Relaxed crystal structures

LiNiSb (F-43m), relaxed in PBEsol:
{"group": "F-43m", "cell": {"a": 5.829}, "sites": [["Li", "4a", 0, 0, 0], ["Ni", "4c", 0.25, 0.25, 0.25], ["Sb", "4b", 0.5, 0.5, 0.5]]}

CoAlSb (F-43m), relaxed in PBEsol:
{"group": "F-43m", "cell": {"a": 5.82}, "sites": [["Al", "4a", 0, 0, 0], ["Co", "4c", 0.25, 0.25, 0.25], ["Sb", "4b", 0.5, 0.5, 0.5]]}
